Relaxed surfaces of TiHf3Si4O16 (P-4m2)

Miller indices refer to the conventional cell with roughly a = 6.5 Å, c = 5.9 Å. A slab's termination, or an adsorbate's site, needn't be the most stable one. Unless it was free, the lattice is the bulk crystal's, which may come from another functional.

A (100) slab (6 Hf, 32 O, 8 Si and 2 Ti atoms), relaxed in r2SCAN with the first 20 atoms held:
48
Lattice="5.9464 0 0 0 6.5184 0 0 0 27.2242" pbc="T T F"
Hf 1.488 0 11.964
Si 4.481 0 11.964
O 3.399 1.205 11.964
O 1.07 2.05 11.964
Si 0 3.259 11.964
Hf 2.973 3.259 11.964
O 1.07 4.468 11.964
O 3.399 5.313 11.964
O 5.54 0 13.206
O 4.876 3.259 13.174
O 1.872 0 14.034
O 2.548 3.259 14.018
Ti 0 0 15.224
Si 2.973 0 15.224
O 4.074 1.19 15.224
O 0.407 2.018 15.224
Si 1.466 3.259 15.224
Hf 4.458 3.259 15.224
O 0.407 4.501 15.224
O 4.074 5.328 15.224
O 2.701 3.259 7.513
O 1.633 0 7.596
Si 2.952 0 8.582
O 4.072 1.181 8.551
O 0.375 2.056 8.61
Si 1.512 3.259 8.589
O 0.375 4.463 8.61
O 4.072 5.337 8.551
Hf 4.396 3.259 8.739
Ti 0.165 0 8.787
O 1.934 0 9.901
O 2.507 3.259 9.919
O 5.567 0 10.736
O 4.854 3.259 10.759
O 1.844 0 16.399
O 2.561 3.259 16.433
O 5.496 0 17.173
O 4.935 3.259 17.289
Hf 1.415 0 18.404
Si 4.485 0 18.511
O 3.344 1.176 18.53
Hf 3.012 3.259 18.453
O 3.344 5.342 18.53
Si 5.888 3.259 18.648
O 1.097 2.082 18.664
O 1.097 4.436 18.664
O 5.662 0 19.589
O 4.67 3.259 19.695

A (332) slab (24 Hf, 128 O, 32 Si and 8 Ti atoms), relaxed in r2SCAN with the first 88 atoms held:
192
Lattice="9.2185 0 0 0 20.0804 0 0 0 25.1227" pbc="T T F"
O 5.451 1.117 10.402
O 1.452 6.097 10.393
O 5.464 11.124 10.4
O 1.427 16.142 10.425
Si 0 3.167 10.514
Ti 4.609 3.167 10.514
Hf 2.305 8.185 10.513
Si 6.914 8.205 10.523
Si 0 13.207 10.514
Hf 4.609 13.207 10.514
Hf 2.305 18.229 10.515
Si 6.914 18.209 10.504
O 1.452 0.237 10.635
O 5.451 5.217 10.626
O 1.427 10.272 10.603
O 5.464 15.29 10.628
O 8.363 1.824 10.782
O 7.766 6.853 10.784
O 8.377 11.843 10.756
O 7.792 16.865 10.798
O 3.182 2.151 11.595
O 3.768 7.173 11.637
O 3.157 12.162 11.609
O 3.754 17.192 11.611
O 0.855 3.725 11.765
O 6.036 8.743 11.79
O 0.842 13.799 11.767
O 6.062 18.778 11.758
Si 2.305 0.806 11.888
Hf 6.914 0.787 11.878
Hf 0 5.808 11.879
Si 4.609 5.808 11.879
Si 2.305 10.81 11.869
Hf 6.914 10.83 11.88
Ti 0 15.848 11.879
Si 4.609 15.848 11.879
O 6.036 2.873 11.968
O 0.855 7.891 11.993
O 6.062 12.918 12
O 0.842 17.898 11.991
O 3.768 4.444 12.121
O 3.754 14.505 12.147
O 3.157 19.535 12.149
O 3.182 9.466 12.163
O 7.766 4.763 12.974
O 8.363 9.793 12.976
O 7.792 14.832 12.96
O 8.377 19.854 13.002
O 5.451 6.4 13.132
O 1.452 11.38 13.123
O 5.464 16.407 13.13
O 1.427 1.345 13.155
Hf 2.305 3.431 13.245
Si 6.914 3.411 13.234
Si 0 8.45 13.244
Ti 4.609 8.45 13.244
Hf 2.305 13.468 13.243
Si 0 18.49 13.244
Hf 4.609 18.49 13.244
Si 6.914 13.488 13.253
O 1.427 15.555 13.333
O 5.464 0.493 13.358
O 1.452 5.52 13.365
O 5.451 10.499 13.356
O 7.792 2.067 13.528
O 8.363 7.106 13.512
O 7.766 12.136 13.514
O 8.377 17.125 13.486
O 3.754 2.394 14.34
O 3.182 7.433 14.325
O 3.157 17.445 14.339
O 3.768 12.455 14.367
O 6.062 3.981 14.488
O 0.855 9.008 14.495
O 6.036 14.026 14.519
O 0.842 19.081 14.497
Ti 0 1.051 14.609
Si 4.609 1.051 14.609
Si 2.305 6.089 14.618
Hf 6.914 6.069 14.608
Hf 0 11.091 14.609
Si 4.609 11.091 14.609
Si 2.305 16.093 14.599
Hf 6.914 16.113 14.61
O 0.842 3.101 14.721
O 6.036 8.156 14.698
O 0.855 13.174 14.723
O 6.062 18.201 14.73
O 7.37 14.52 7.288
O 8.527 19.461 7.289
O 7.605 4.393 7.431
O 8.694 9.655 7.426
O 1.62 11.311 7.38
O 5.224 16.537 7.378
O 1.448 1.19 7.466
O 5.454 6.215 7.497
O 1.682 4.799 7.797
O 5.369 9.836 7.79
O 1.595 14.947 7.786
O 5.292 19.789 7.808
Hf 2.287 2.849 7.981
Hf 4.658 7.888 7.993
Hf 2.327 13.048 8.014
Si 8.879 18.145 8.02
O 7.792 1.682 8.077
Si 7.15 3.077 8.118
O 8.07 7.029 8.116
O 8.246 12.002 8.066
O 8.123 16.81 8.081
Ti 4.62 18.047 8.123
Si 7.502 13.345 8.347
Si 8.696 8.422 8.446
Ti 0.408 10.792 8.581
O 3.892 1.898 8.729
Hf 6.516 15.72 8.714
O 3.107 6.891 8.828
O 3.886 11.981 8.764
O 3.07 17.036 8.826
Hf 0.118 0.609 8.903
Hf 6.801 5.682 8.945
O 5.911 3.457 9.033
O 0.987 8.525 8.957
O 6.02 13.487 9.006
O 0.895 18.514 8.953
Si 4.655 0.514 9.097
Si 2.316 5.491 9.117
Si 4.662 10.556 9.056
Si 2.27 15.636 9.089
O 0.967 2.593 9.382
O 3.687 9.308 9.444
O 3.273 14.38 9.425
O 5.856 17.663 9.421
O 3.244 4.177 9.542
O 5.817 7.603 9.516
O 1.144 12.664 9.47
O 3.694 19.338 9.488
O 8.315 14.255 9.678
O 7.848 9.272 9.792
O 8.355 4.468 10.113
O 7.758 19.502 10.063
O 3.746 19.83 15.009
O 3.149 4.796 15.059
O 3.238 15.026 15.331
O 3.706 10.043 15.445
O 7.853 0.04 15.581
O 8.303 4.96 15.634
O 1.208 16.695 15.606
O 5.576 1.625 15.741
O 1.247 6.635 15.702
O 7.882 9.918 15.698
O 5.753 11.634 15.653
O 8.296 14.99 15.679
Si 0.046 3.704 16.026
Si 6.879 8.662 16.034
Si 6.925 18.807 16.005
O 1.302 0.761 16.09
O 1.411 10.811 16.117
Si 0.053 13.742 16.067
Hf 4.727 3.609 16.219
O 5.504 5.784 16.17
O 5.596 15.773 16.166
Hf 2.192 18.616 16.178
O 7.679 7.262 16.297
O 7.716 17.407 16.295
O 8.502 2.32 16.393
Hf 1.907 8.578 16.409
O 8.495 12.317 16.358
Ti 5.017 13.506 16.541
Si 4.087 15.876 16.676
Si 2.893 10.953 16.776
Si 2.541 1.141 17.004
O 3.183 2.535 17.046
Ti 0.01 6.251 17
O 3.513 7.488 17.041
O 3.461 17.269 17.007
Hf 6.896 1.368 17.141
Si 4.269 6.153 17.103
Hf 6.937 11.25 17.109
O 3.637 12.297 17.057
Hf 0.049 16.41 17.13
O 0.682 4.509 17.315
O 6.204 9.351 17.336
O 0.76 14.462 17.333
O 6.292 19.499 17.326
O 0.845 18.083 17.626
O 6.057 3.027 17.657
O 0.615 7.761 17.745
O 6.229 12.987 17.743
O 4.084 14.643 17.697
O 2.995 19.906 17.692
O 3.918 4.837 17.834
O 2.761 9.778 17.835

A (110) slab (9 Hf, 48 O, 12 Si and 3 Ti atoms), relaxed in r2SCAN with the first 24 atoms held:
72
Lattice="5.9464 0 0 0 9.2185 0 0 0 28.2559" pbc="T T F"
O 4.074 0.842 12.123
O 4.876 3.754 12.109
O 1.07 5.464 12.109
O 1.872 8.377 12.123
Ti 0 0 12.964
Si 2.973 0 12.964
Si 0 4.609 12.964
Hf 2.973 4.609 12.964
O 1.872 0.842 13.806
O 1.07 3.754 13.819
O 4.876 5.464 13.819
O 4.074 8.377 13.806
O 5.54 1.427 14.391
O 3.399 3.157 14.417
O 2.548 6.062 14.417
O 0.407 7.792 14.391
Hf 1.488 2.305 15.269
Si 4.481 2.305 15.269
Si 1.466 6.914 15.269
Hf 4.458 6.914 15.269
O 3.399 1.452 16.121
O 5.54 3.182 16.147
O 0.407 6.036 16.147
O 2.548 7.766 16.121
O 1.307 0.611 7.363
O 4.639 8.607 7.363
O 1.559 4.08 7.519
O 4.388 5.138 7.519
Si 0 0 8.145
Si 2.973 4.609 8.271
Hf 2.973 0 8.403
Ti 0 4.609 8.534
O 4.967 0.963 9.105
O 0.979 8.255 9.105
O 3.905 3.615 9.193
O 2.042 5.603 9.193
O 2.54 1.401 9.83
O 0.406 3.198 9.838
O 5.54 6.021 9.838
O 3.406 7.817 9.83
Si 1.472 2.279 10.685
Hf 4.461 2.278 10.656
Hf 1.486 6.94 10.656
Si 4.475 6.939 10.685
O 0.408 1.404 11.545
O 2.542 3.123 11.543
O 3.405 6.095 11.543
O 5.539 7.815 11.545
O 1.067 0.854 16.741
O 1.885 3.766 16.692
O 4.061 5.452 16.692
O 4.879 8.365 16.741
Si 2.973 4.609 17.519
Si 0 0 17.594
Hf 2.973 0 17.601
Ti 0 4.609 17.561
O 4.868 0.871 18.446
O 4.068 3.748 18.354
O 1.879 5.471 18.354
O 1.079 8.347 18.446
O 0.489 3.316 18.978
O 5.458 5.902 18.978
O 2.468 1.381 19.106
O 3.478 7.837 19.106
Hf 4.442 2.369 19.773
Hf 1.505 6.849 19.773
Si 1.482 2.4 19.995
Si 4.464 6.819 19.995
O 0.183 1.839 20.816
O 2.77 3.043 20.77
O 3.176 6.175 20.77
O 5.763 7.38 20.816

A (210) slab (12 Hf, 64 O, 16 Si and 4 Ti atoms), relaxed in r2SCAN with the first 44 atoms held:
96
Lattice="5.9464 0 0 0 14.5757 0 0 0 28.8353" pbc="T T F"
O 4.876 0.917 11.856
O 2.548 8.206 11.859
O 3.399 3.295 12.019
O 4.074 10.596 12.012
O 1.07 2.539 12.396
O 0.407 9.856 12.382
O 1.872 12.193 12.544
O 5.54 4.928 12.59
Si 0 1.458 12.937
Hf 2.973 1.458 12.937
Si 1.466 8.745 12.937
Hf 4.458 8.745 12.937
O 1.872 5.298 13.33
O 5.54 12.563 13.284
O 1.07 0.376 13.478
O 0.407 7.635 13.492
O 4.074 6.895 13.862
O 3.399 14.196 13.856
O 4.876 1.998 14.019
O 2.548 9.284 14.015
Ti 0 5.83 14.395
Si 2.973 5.83 14.395
Hf 1.488 13.118 14.395
Si 4.481 13.118 14.395
O 2.548 2.376 14.774
O 4.876 9.662 14.771
O 4.074 4.766 14.927
O 3.399 12.04 14.934
O 0.407 4.025 15.297
O 1.07 11.285 15.311
O 1.872 6.362 15.459
O 5.54 13.673 15.505
Si 1.466 2.915 15.852
Hf 4.458 2.915 15.852
Si 0 10.203 15.852
Hf 2.973 10.203 15.852
O 5.54 6.733 16.199
O 1.872 14.043 16.245
O 0.407 1.805 16.407
O 1.07 9.121 16.393
O 4.074 1.064 16.778
O 3.399 8.366 16.771
O 2.548 3.454 16.93
O 4.876 10.744 16.934
O 1.417 2.662 7.667
O 4.257 3.635 7.836
Si 2.866 2.907 8.464
Ti 5.705 2.769 8.683
O 4.634 7.001 8.896
O 3.91 1.686 8.968
O 2.62 13.978 8.973
O 1.302 8.159 9.265
O 0.265 0.952 9.383
O 2.179 3.616 9.731
Si 5.939 7.352 9.832
Si 1.448 14.482 9.934
Hf 2.975 7.275 10.077
Hf 4.319 14.525 10.084
O 5.502 3.756 10.354
O 0.964 6.137 10.455
O 1.638 11.118 10.51
O 0.332 13.413 10.507
O 4.031 12.61 10.806
O 3.414 5.526 11.027
O 4.947 7.988 11.029
O 2.458 0.515 11.114
Si 2.925 11.588 11.41
Hf 1.499 4.389 11.459
Si 4.47 4.38 11.492
Ti 0.147 11.689 11.574
Ti 0.001 0.006 17.323
Si 2.97 0.012 17.288
Hf 1.438 7.251 17.254
Si 4.517 7.325 17.364
O 4.959 3.849 17.699
O 2.479 11.027 17.733
O 4.07 13.508 17.806
O 3.372 6.292 17.922
O 0.495 12.904 18.246
O 1.876 0.595 18.34
O 5.692 7.822 18.333
O 1.138 5.488 18.4
Hf 3.076 4.358 18.746
Hf 4.452 11.734 18.683
Si 5.926 4.446 18.914
Si 1.493 11.703 18.907
O 5.47 0.806 19.071
O 1.129 3.394 19.493
O 0.194 10.913 19.507
O 3.475 2.575 19.769
O 2.785 12.053 19.848
O 4.727 4.943 19.852
Hf 1.507 1.47 20.124
Si 4.466 1.347 20.328
O 3.171 0.502 20.865
O 5.763 1.616 21.285
